Relaxed structures from a DFT study of an adlayer of Me-amd on Al/Rh-terminated RhAl(110)

They can include metastable forms and reference structures, such as a clean host or a free molecule. Learned potentials proposed many of the starting structures, and made any amorphous part.

A slab (32 Al, 12 C, 27 H, 6 N and 32 Rh atoms), relaxed in rev-vdW-DF2 with the first 32 atoms held:
109
Lattice="10.3569 0 0 -3.4523 9.7646 0 0 0 27.5" pbc="T T F"
Rh 0.863 1.221 6
Al 3.452 1.221 6
Rh 6.042 1.221 6
Al 8.631 1.221 6
Al 0 3.662 6
Rh 2.589 3.662 6
Al 5.178 3.662 6
Rh 7.768 3.662 6
Rh -0.863 6.103 6
Al 1.726 6.103 6
Rh 4.315 6.103 6
Al 6.905 6.103 6
Al -1.726 8.544 6
Rh 0.863 8.544 6
Al 3.452 8.544 6
Rh 6.042 8.544 6
Al 0 0 8.114
Rh 2.589 0 8.114
Al 5.178 0 8.114
Rh 7.768 0 8.114
Rh -0.863 2.441 8.114
Al 1.726 2.441 8.114
Rh 4.315 2.441 8.114
Al 6.905 2.441 8.114
Al -1.726 4.882 8.114
Rh 0.863 4.882 8.114
Al 3.452 4.882 8.114
Rh 6.042 4.882 8.114
Rh -2.589 7.324 8.114
Al 0 7.324 8.114
Rh 2.589 7.324 8.114
Al 5.179 7.324 8.114
Rh 0.908 1.193 10.216
Rh 6.035 1.24 10.196
Al 8.632 1.216 10.214
Al 0.003 3.656 10.216
Rh 2.596 3.651 10.241
Al 5.178 3.656 10.22
Rh 7.774 3.654 10.232
Rh -0.876 6.102 10.178
Al 1.718 6.106 10.224
Rh 4.302 6.095 10.165
Al 6.918 6.104 10.198
Al 3.442 8.54 10.207
Al -1.721 8.555 10.248
Rh 0.84 8.565 10.185
Rh 6.058 8.553 10.191
Al 3.465 1.236 10.296
Rh -0.816 2.377 12.17
Rh 0.827 4.899 12.198
Rh 6.064 4.906 12.154
Rh -2.561 7.288 12.203
Rh 2.593 7.316 12.233
Rh 4.322 9.733 12.192
Rh 4.451 2.471 12.296
Al 5.146 7.303 12.289
Al 3.411 4.91 12.449
Al 0.044 7.292 12.364
Rh -0.806 9.716 12.367
Al 1.779 9.759 12.351
Al 1.759 2.415 12.488
Al 8.627 4.832 12.638
Al 6.921 9.711 12.592
Al 7.007 2.43 12.685
N 3.826 3.918 14.223
H 5.729 4.838 14.257
N 1.765 2.89 14.421
H -0.204 2.198 14.507
N -3.222 9.154 14.491
N -0.969 9.687 14.499
N 8.37 4.71 14.609
H 5.071 8.871 14.614
H 4.165 1.119 14.733
N 7.36 2.605 14.655
H -1.506 6.737 14.65
H 6.543 0.691 14.819
C 2.75 3.563 14.981
C 4.903 4.596 14.957
C 0.543 2.659 15.182
C -2.053 9.312 15.153
C 3.663 0.297 15.264
C 7.907 3.652 15.289
C 5.957 8.787 15.266
H 0.932 9.222 15.325
H 4.567 5.55 15.404
C -1.607 5.902 15.362
C 6.871 1.506 15.48
H 0.115 3.598 15.556
H 5.994 7.743 15.633
H 5.328 3.952 15.742
H -0.632 5.796 15.88
H 0.709 1.968 16.027
H 7.647 1.088 16.142
H 6.013 1.807 16.112
H 7.984 6.189 16.1
H 5.796 9.456 16.131
H 3.435 0.646 16.286
C 2.657 4.046 16.405
H 2.469 5.136 16.402
C -1.985 9.042 16.644
C 7.998 3.618 16.8
H 3.596 3.881 16.949
H -1.02 8.594 16.914
H 1.848 3.559 16.956
H -2.779 8.358 16.96
H 8.44 2.667 17.131
H 1.355 0.203 17.234
H 8.607 4.431 17.203
H 6.999 3.676 17.262

A slab (32 Al, 16 C, 36 H, 8 N and 32 Rh atoms), relaxed in rev-vdW-DF2 with the first 32 atoms held:
124
Lattice="10.3569 0 0 -3.4523 9.7646 0 0 0 27.5" pbc="T T F"
Rh 0.863 1.221 6
Al 3.452 1.221 6
Rh 6.042 1.221 6
Al 8.631 1.221 6
Al 0 3.662 6
Rh 2.589 3.662 6
Al 5.178 3.662 6
Rh 7.768 3.662 6
Rh -0.863 6.103 6
Al 1.726 6.103 6
Rh 4.315 6.103 6
Al 6.905 6.103 6
Al -1.726 8.544 6
Rh 0.863 8.544 6
Al 3.452 8.544 6
Rh 6.042 8.544 6
Al 0 0 8.114
Rh 2.589 0 8.114
Al 5.178 0 8.114
Rh 7.768 0 8.114
Rh -0.863 2.441 8.114
Al 1.726 2.441 8.114
Rh 4.315 2.441 8.114
Al 6.905 2.441 8.114
Al -1.726 4.882 8.114
Rh 0.863 4.882 8.114
Al 3.452 4.882 8.114
Rh 6.042 4.882 8.114
Rh -2.589 7.324 8.114
Al 0 7.324 8.114
Rh 2.589 7.324 8.114
Al 5.179 7.324 8.114
Rh 0.852 1.225 10.204
Al 3.446 1.211 10.197
Rh 6.033 1.23 10.204
Al 8.655 1.246 10.219
Al 5.163 3.631 10.219
Rh 7.785 3.647 10.223
Al 0.007 3.671 10.197
Rh 2.608 3.651 10.223
Rh -0.871 6.112 10.204
Al 1.75 6.128 10.219
Rh 4.304 6.108 10.204
Al 6.899 6.094 10.197
Al -1.742 8.513 10.219
Rh 0.88 8.53 10.223
Rh 6.061 8.533 10.223
Al 3.459 8.553 10.197
Rh 7.827 0.039 12.151
Rh 6.025 4.813 12.151
Rh 0.923 4.921 12.151
Rh -0.88 9.695 12.151
Rh 4.344 2.306 12.258
Rh -0.726 2.459 12.258
Rh 7.796 7.189 12.258
Rh 2.726 7.341 12.258
Al 1.787 2.429 12.415
Al -1.694 4.829 12.415
Al 5.24 7.311 12.415
Al 1.758 9.711 12.415
Al 6.922 2.426 12.559
Al 3.473 4.871 12.559
Al 0.017 7.308 12.559
Al -3.432 9.754 12.559
H 7.465 0.07 14.178
H 2.424 0.262 14.178
N 2.903 2.319 14.235
N -1.219 3.813 14.235
H 0.561 4.952 14.178
H 5.874 5.145 14.178
N 6.355 7.202 14.235
N 2.233 8.696 14.235
N 7.133 2.728 14.558
N 3.259 4.571 14.558
N 0.228 7.61 14.558
N 6.711 9.454 14.558
H -0.195 1.732 14.76
H 5.206 2.049 14.76
H 3.258 6.614 14.759
H -1.699 6.931 14.759
C 2.867 1.009 14.879
C 0.005 4.285 14.879
C 6.319 5.891 14.879
C 3.456 9.167 14.879
H 3.877 0.661 15.134
C 8.183 3.338 15.073
H 0.67 3.45 15.134
C 3.033 3.379 15.073
H 7.328 5.542 15.133
C 1.278 8.22 15.073
H 4.122 8.332 15.134
C 6.485 8.261 15.073
C 9.992 0.857 15.4
C 5.975 2.501 15.4
C 3.087 5.739 15.399
C -0.93 7.383 15.399
H 8.969 0.927 15.807
H 2.247 0.987 15.789
H 5.568 3.441 15.807
H -0.181 4.876 15.789
H 2.064 5.81 15.805
H 5.7 5.869 15.79
H -1.337 8.323 15.806
H 3.271 9.758 15.789
H 0.343 0.892 16.247
H 6.178 1.82 16.247
H 3.795 5.774 16.247
H -0.727 6.703 16.247
C 2.91 3.176 16.569
C 8.333 3.52 16.569
C 6.364 8.058 16.569
C 1.429 8.401 16.569
H 3.611 2.401 16.911
H 1.9 2.837 16.85
H -1.056 3.123 16.91
H 8.31 4.585 16.852
H 7.061 7.279 16.91
H 5.351 7.725 16.852
H 2.396 8.004 16.91
H 1.405 9.467 16.852
H 7.54 3.01 17.124
H 3.121 4.095 17.124
H 0.636 7.891 17.123
H 6.58 8.976 17.124

A slab (32 Al, 16 C, 36 H, 8 N and 32 Rh atoms), relaxed in rev-vdW-DF2 with the first 32 atoms held:
124
Lattice="10.3569 0 0 -3.4523 9.7646 0 0 0 27.5" pbc="T T F"
Rh 0.863 1.221 6
Al 3.452 1.221 6
Rh 6.042 1.221 6
Al 8.631 1.221 6
Al 0 3.662 6
Rh 2.589 3.662 6
Al 5.178 3.662 6
Rh 7.768 3.662 6
Rh -0.863 6.103 6
Al 1.726 6.103 6
Rh 4.315 6.103 6
Al 6.905 6.103 6
Al -1.726 8.544 6
Rh 0.863 8.544 6
Al 3.452 8.544 6
Rh 6.042 8.544 6
Al 0 0 8.114
Rh 2.589 0 8.114
Al 5.178 0 8.114
Rh 7.768 0 8.114
Rh -0.863 2.441 8.114
Al 1.726 2.441 8.114
Rh 4.315 2.441 8.114
Al 6.905 2.441 8.114
Al -1.726 4.882 8.114
Rh 0.863 4.882 8.114
Al 3.452 4.882 8.114
Rh 6.042 4.882 8.114
Rh -2.589 7.324 8.114
Al 0 7.324 8.114
Rh 2.589 7.324 8.114
Al 5.179 7.324 8.114
Rh 0.893 1.195 10.215
Al 3.453 1.217 10.236
Rh 6.049 1.23 10.159
Al 8.629 1.219 10.193
Al 0 3.664 10.208
Rh 2.586 3.672 10.226
Al 5.177 3.66 10.193
Rh 7.766 3.661 10.206
Rh -0.852 6.078 10.182
Rh 4.277 6.133 10.224
Al 6.905 6.103 10.194
Rh 0.856 8.549 10.199
Al 3.442 8.536 10.236
Rh 6.036 8.544 10.235
Al -1.724 8.551 10.238
Al 1.716 6.104 10.284
Rh 9.472 2.43 12.141
Rh 6.041 4.883 12.139
Rh 7.744 0.044 12.185
Rh 4.373 2.429 12.192
Rh 7.778 7.286 12.182
Al 5.197 0.048 12.296
Rh 0.745 4.862 12.285
Al -0.037 7.282 12.302
Al 1.747 2.444 12.37
Al 3.427 4.927 12.396
Rh 2.52 7.393 12.377
Rh -0.831 9.747 12.375
Al 0.038 0.003 12.513
Al 5.121 7.331 12.499
Al 6.943 2.478 12.704
Al 8.551 4.846 12.703
N 1.359 3.558 14.166
H -0.512 2.628 14.271
N 3.495 4.388 14.291
H 5.548 4.683 14.323
H 8.425 0.244 14.413
H 7.105 7.123 14.371
N 0.118 0.011 14.474
N 2.425 0.02 14.497
N 5.046 7.285 14.453
N 2.737 7.405 14.517
N 7.177 2.644 14.713
N 8.276 4.713 14.705
H -1.165 6.579 14.786
H 0.664 7.532 14.772
H 1.033 9.565 14.844
H 6.368 0.728 14.876
C 2.443 3.889 14.905
H 3.874 1.439 14.988
C 0.28 2.986 14.955
C 4.742 4.39 15.021
C 6.3 7.058 15.131
C 1.274 0.003 15.156
C 9.234 0.256 15.17
C 3.633 0.385 15.211
C 3.901 7.329 15.151
C 1.547 7.198 15.326
H 4.969 3.39 15.403
C 7.715 3.688 15.365
C 6.611 1.576 15.531
H 0.639 2.136 15.543
C -1.444 5.773 15.479
H 1.404 6.124 15.543
H 9.218 1.247 15.647
H -0.164 3.714 15.64
H 6.361 6.055 15.57
H 4.738 5.092 15.867
H 6.535 7.783 15.921
H 5.522 9.28 15.94
H -0.52 5.438 15.983
H 5.684 1.877 16.052
H -2.093 6.216 16.25
H 3.58 0.246 16.306
H 7.3 1.211 16.309
H 1.561 7.747 16.285
C 2.479 3.636 16.395
H 2.753 2.591 16.61
C 3.926 7.307 16.669
C -2.194 9.709 16.676
C 7.69 3.667 16.88
H 1.505 3.827 16.862
H 3.226 4.272 16.883
H -1.523 8.912 17.03
H 1.589 0.883 17.145
H 3.292 6.507 17.075
H 4.939 7.17 17.064
H 3.531 8.256 17.069
H -3.2 9.499 17.055
H 8.332 2.855 17.262
H 6.674 3.465 17.252
H 8.038 4.602 17.325

A slab (32 Al, 20 C, 45 H, 10 N and 32 Rh atoms), relaxed in rev-vdW-DF2 with the first 32 atoms held:
139
Lattice="10.3569 0 0 -3.4523 9.7646 0 0 0 27.5" pbc="T T F"
Rh 0.863 1.221 6
Al 3.452 1.221 6
Rh 6.042 1.221 6
Al 8.631 1.221 6
Al 0 3.662 6
Rh 2.589 3.662 6
Al 5.178 3.662 6
Rh 7.768 3.662 6
Rh -0.863 6.103 6
Al 1.726 6.103 6
Rh 4.315 6.103 6
Al 6.905 6.103 6
Al -1.726 8.544 6
Rh 0.863 8.544 6
Al 3.452 8.544 6
Rh 6.042 8.544 6
Al 0 0 8.114
Rh 2.589 0 8.114
Al 5.178 0 8.114
Rh 7.768 0 8.114
Rh -0.863 2.441 8.114
Al 1.726 2.441 8.114
Rh 4.315 2.441 8.114
Al 6.905 2.441 8.114
Al -1.726 4.882 8.114
Rh 0.863 4.882 8.114
Al 3.452 4.882 8.114
Rh 6.042 4.882 8.114
Rh -2.589 7.324 8.114
Al 0 7.324 8.114
Rh 2.589 7.324 8.114
Al 5.179 7.324 8.114
Rh 0.869 1.213 10.194
Rh 6.008 1.237 10.17
Al 8.657 1.227 10.179
Al 3.438 1.262 10.249
Al 0.019 3.672 10.224
Rh 2.6 3.662 10.235
Al 5.161 3.66 10.216
Rh 7.796 3.659 10.171
Rh -0.862 6.105 10.222
Al 1.725 6.102 10.242
Rh 4.309 6.094 10.22
Al 6.915 6.098 10.202
Al 3.44 8.538 10.171
Rh 6.049 8.528 10.217
Rh 0.838 8.555 10.219
Al -1.737 8.534 10.25
Rh 7.767 0.02 12.105
Rh 2.565 0.077 12.229
Rh -0.801 2.438 12.192
Rh 6.131 4.812 12.161
Rh 7.795 7.202 12.246
Rh 2.684 7.33 12.208
Al 6.965 2.419 12.274
Rh 4.407 2.463 12.344
Rh 0.908 4.848 12.254
Al 1.73 9.726 12.34
Al 5.223 7.287 12.391
Al 6.898 9.755 12.448
Al -0.047 7.356 12.471
Al 3.478 4.883 12.607
Al 8.637 4.757 12.834
Al 1.792 2.501 12.96
H 3.234 0.64 13.885
H 0.537 5.527 13.903
N 2.166 8.607 14.114
H 3.912 9.76 14.091
N 6.317 7.313 14.187
H 6.218 5.198 14.257
H 9.526 1.906 14.405
N 6.431 9.607 14.381
N 4.646 2.761 14.457
N 3.618 4.802 14.539
N 0.099 7.695 14.467
H -1.724 9.593 14.624
C 2.486 0.605 14.75
H 5.162 0.788 14.668
N -1.157 4.487 14.729
C 0.264 4.787 14.737
H 2.464 6.467 14.69
H -1.921 7.499 14.685
C 3.418 9.001 14.74
H 0.897 3.905 14.777
H 4.08 8.14 14.841
C 6.382 6.058 14.939
N 1.952 1.932 14.967
C 1.201 8.183 14.978
C 6.302 8.433 14.965
C 9.47 1.044 15.099
C 5.356 1.73 15.164
H 6.437 1.944 15.168
C 4.265 3.808 15.157
C -1.039 7.477 15.333
H 8.434 0.985 15.444
C 3.055 5.839 15.357
H 7.366 5.911 15.395
H 3.179 0.291 15.539
H 0.589 5.401 15.582
H 5.62 6.008 15.722
H 3.293 9.486 15.721
H -1.007 6.498 15.809
H 3.817 6.48 15.837
H -0.25 1.289 15.955
C 8.757 4.068 15.974
N 7.821 3.179 16.096
H 2.415 5.41 16.143
H -1.138 8.239 16.114
H 5.02 1.62 16.21
C 1.857 2.216 16.311
C 1.405 8.266 16.477
C 6.134 8.315 16.463
C 4.644 3.931 16.615
H 5.736 4.018 16.672
H 5.204 7.794 16.737
N 1.757 3.426 16.79
H 2.385 7.859 16.757
H 1.374 9.306 16.838
H 1.548 0.101 16.876
H 6.959 7.72 16.886
H 6.129 9.298 16.943
H 0.64 7.693 17.011
H 4.187 4.801 17.092
H -0.187 5.347 17.15
H 4.353 3.052 17.202
C 1.873 1.051 17.307
C -1.048 4.687 17.256
H 6.768 1.889 17.36
C 7.547 2.662 17.425
H 2.878 0.9 17.74
H 8.484 5.254 17.726
H 8.443 2.179 17.865
H -0.761 3.907 17.969
H 1.205 1.281 18.149
H 7.197 3.409 18.165
C 1.812 3.626 18.218
H 1.775 4.708 18.433
H 2.747 3.242 18.678
H 0.982 3.164 18.791

A slab (32 Al and 32 Rh atoms), relaxed in rev-vdW-DF2 with the first 32 atoms held:
64
Lattice="10.3569 0 0 -3.4523 9.7646 0 0 0 27.5" pbc="T T F"
Rh 0.863 1.221 6
Al 3.452 1.221 6
Rh 6.042 1.221 6
Al 8.631 1.221 6
Al 0 3.662 6
Rh 2.589 3.662 6
Al 5.178 3.662 6
Rh 7.768 3.662 6
Rh -0.863 6.103 6
Al 1.726 6.103 6
Rh 4.315 6.103 6
Al 6.905 6.103 6
Al -1.726 8.544 6
Rh 0.863 8.544 6
Al 3.452 8.544 6
Rh 6.042 8.544 6
Al 0 0 8.114
Rh 2.589 0 8.114
Al 5.178 0 8.114
Rh 7.768 0 8.114
Rh -0.863 2.441 8.114
Al 1.726 2.441 8.114
Rh 4.315 2.441 8.114
Al 6.905 2.441 8.114
Al -1.726 4.882 8.114
Rh 0.863 4.882 8.114
Al 3.452 4.882 8.114
Rh 6.042 4.882 8.114
Rh -2.589 7.324 8.114
Al 0 7.324 8.114
Rh 2.589 7.324 8.114
Al 5.179 7.324 8.114
Rh 0.863 1.22 10.187
Al 3.453 1.22 10.248
Rh 6.042 1.22 10.187
Al 8.631 1.221 10.248
Al 0 3.662 10.248
Rh 2.589 3.662 10.187
Al 5.179 3.662 10.248
Rh 7.768 3.662 10.187
Rh -0.863 6.103 10.187
Al 1.726 6.103 10.248
Rh 4.316 6.103 10.187
Al 6.905 6.103 10.248
Al -1.726 8.544 10.248
Rh 0.863 8.544 10.186
Al 3.452 8.544 10.248
Rh 6.042 8.544 10.187
Rh 2.589 0 12.252
Rh 7.768 0 12.253
Rh -0.863 2.441 12.253
Rh 4.315 2.441 12.253
Rh 0.863 4.882 12.253
Rh 6.042 4.882 12.253
Rh -2.589 7.324 12.253
Rh 2.589 7.324 12.253
Al 0 0 12.438
Al 5.179 0 12.439
Al 1.726 2.441 12.439
Al 6.905 2.441 12.439
Al -1.726 4.882 12.439
Al 3.453 4.882 12.439
Al 0 7.324 12.439
Al 5.179 7.323 12.439
